Relaxed surfaces of FeSn2 (I4/mcm)

Miller indices refer to the conventional cell with roughly a = 6.5 Å, c = 5.3 Å. A slab's termination, or an adsorbate's site, needn't be the most stable one. Unless it was free, the lattice is the bulk crystal's, which may come from another functional.

A (101) slab with N added as an adsorbate (8 Fe, 1 N and 16 Sn atoms, net moment 0.2 μB), relaxed in RPBE with the first 12 atoms held:
25
Lattice="6.6471 0 0 0 8.5526 0 0 0 21.2926" pbc="T T F"
Sn 1.342 1.484 5.917
Sn 4.666 5.76 5.917
Sn 4.561 0.879 6.384
Sn 1.238 5.155 6.384
Fe 3.289 3.458 6.489
Fe 6.613 7.735 6.489
Sn 5.637 3.397 7.892
Sn 2.314 7.673 7.892
Fe 0.002 0.8 8.393
Fe 3.326 5.076 8.393
Sn 2.236 2.503 8.791
Sn 5.56 6.779 8.791
Sn 4.421 0.854 9.964
Sn 1.083 5.181 10.028
Fe 3.292 6.861 10.427
Fe 0.026 2.564 10.457
Sn 4.385 4.289 10.838
Sn 0.977 8.482 10.895
Sn 2.303 2.529 12.244
Fe 3.371 8.461 12.3
Fe 6.646 4.171 12.363
Sn 5.437 6.771 12.45
Sn 5.396 1.722 12.828
Sn 2.039 6.215 13.135
N 1.46 4.148 13.434

A (101) slab with N added as an adsorbate (8 Fe, 1 N and 16 Sn atoms, net moment 0.2 μB), relaxed in RPBE with the first 12 atoms held:
25
Lattice="6.6471 0 0 0 8.5526 0 0 0 21.2926" pbc="T T F"
Sn 1.342 1.484 5.917
Sn 4.666 5.76 5.917
Sn 4.561 0.879 6.384
Sn 1.238 5.155 6.384
Fe 3.289 3.458 6.489
Fe 6.613 7.735 6.489
Sn 5.637 3.397 7.892
Sn 2.314 7.673 7.892
Fe 0.002 0.8 8.393
Fe 3.326 5.076 8.393
Sn 2.236 2.503 8.791
Sn 5.56 6.779 8.791
Sn 4.427 0.876 10.003
Sn 1.087 5.148 9.961
Fe 0.021 2.593 10.405
Fe 3.311 6.832 10.43
Sn 4.354 4.229 10.896
Sn 1.049 8.512 10.852
Fe 0.084 4.17 12.299
Sn 2.105 2.412 12.41
Sn 5.555 6.733 12.361
Fe 3.389 8.394 12.376
Sn 5.373 1.885 12.867
Sn 2.274 5.778 12.926
N 3.736 7.192 13.645

A (101) slab (8 Fe and 16 Sn atoms), relaxed in RPBE with the first 12 atoms held:
24
Lattice="6.6471 0 0 0 8.5526 0 0 0 21.2926" pbc="T T F"
Sn 1.342 1.484 5.917
Sn 4.666 5.76 5.917
Sn 4.561 0.879 6.384
Sn 1.238 5.155 6.384
Fe 3.289 3.458 6.489
Fe 6.613 7.735 6.489
Sn 5.637 3.397 7.892
Sn 2.314 7.673 7.892
Fe 0.002 0.8 8.393
Fe 3.326 5.076 8.393
Sn 2.236 2.503 8.791
Sn 5.56 6.779 8.791
Sn 4.411 0.882 9.997
Sn 1.084 5.16 10
Fe 6.643 2.586 10.398
Fe 3.321 6.86 10.4
Sn 4.324 4.271 10.907
Sn 1.001 8.546 10.907
Fe 0.027 4.202 12.309
Fe 3.356 8.481 12.302
Sn 2.086 2.507 12.419
Sn 5.412 6.781 12.427
Sn 5.313 1.889 12.862
Sn 1.995 6.171 12.862

A (101) slab with H added as an adsorbate (12 Fe, 1 H and 24 Sn atoms, net moment 0.9 μB), relaxed in RPBE with the first 18 atoms held:
37
Lattice="6.6471 0 0 0 8.5526 0 0 0 25.4753" pbc="T T F"
Sn 1.312 1.513 5.901
Sn 4.635 5.789 5.901
Sn 4.524 0.897 6.398
Sn 1.201 5.173 6.398
Fe 3.269 3.494 6.501
Fe 6.592 7.77 6.501
Sn 5.642 3.414 7.865
Sn 2.318 7.691 7.865
Fe 6.631 0.842 8.417
Fe 3.307 5.118 8.417
Sn 2.211 2.516 8.755
Sn 5.535 6.792 8.755
Sn 4.383 0.873 10.042
Sn 1.059 5.149 10.042
Fe 6.645 2.558 10.472
Fe 3.322 6.834 10.472
Sn 4.411 4.213 10.781
Sn 1.088 8.489 10.781
Sn 2.235 2.557 12.195
Sn 5.561 6.837 12.188
Fe 0.006 4.225 12.495
Fe 3.322 8.491 12.5
Sn 5.592 1.623 12.939
Sn 2.267 5.895 12.933
Sn 4.443 4.25 14.225
Sn 1.104 8.514 14.249
Fe 0.013 5.901 14.535
Fe 3.334 1.649 14.551
Sn 1.013 3.346 15.107
Sn 4.336 7.617 15.082
Sn 5.47 1.55 16.538
Fe 3.4 3.246 16.484
Sn 2.105 5.91 16.543
Fe 0.015 7.568 16.528
Sn 1.992 0.969 17.093
Sn 5.384 5.304 17.078
H 6.128 7.605 17.995

A (101) slab (12 Fe and 24 Sn atoms), relaxed in RPBE with the first 18 atoms held:
36
Lattice="6.6471 0 0 0 8.5526 0 0 0 25.4753" pbc="T T F"
Sn 1.312 1.513 5.901
Sn 4.635 5.789 5.901
Sn 4.524 0.897 6.398
Sn 1.201 5.173 6.398
Fe 3.269 3.494 6.501
Fe 6.592 7.77 6.501
Sn 5.642 3.414 7.865
Sn 2.318 7.691 7.865
Fe 6.631 0.842 8.417
Fe 3.307 5.118 8.417
Sn 2.211 2.516 8.755
Sn 5.535 6.792 8.755
Sn 4.383 0.873 10.042
Sn 1.059 5.149 10.042
Fe 6.645 2.558 10.472
Fe 3.322 6.834 10.472
Sn 4.411 4.213 10.781
Sn 1.088 8.489 10.781
Sn 2.235 2.557 12.196
Sn 5.558 6.833 12.197
Fe 0.003 4.214 12.501
Fe 3.327 8.491 12.501
Sn 5.588 1.622 12.934
Sn 2.263 5.899 12.935
Sn 4.437 4.256 14.22
Sn 1.113 8.532 14.221
Fe 3.341 1.652 14.559
Fe 0.017 5.928 14.56
Sn 1.008 3.356 15.112
Sn 4.333 7.632 15.111
Fe 3.382 3.276 16.476
Fe 0.059 7.551 16.477
Sn 5.447 1.597 16.58
Sn 2.124 5.872 16.579
Sn 2.011 0.981 17.071
Sn 5.335 5.256 17.072
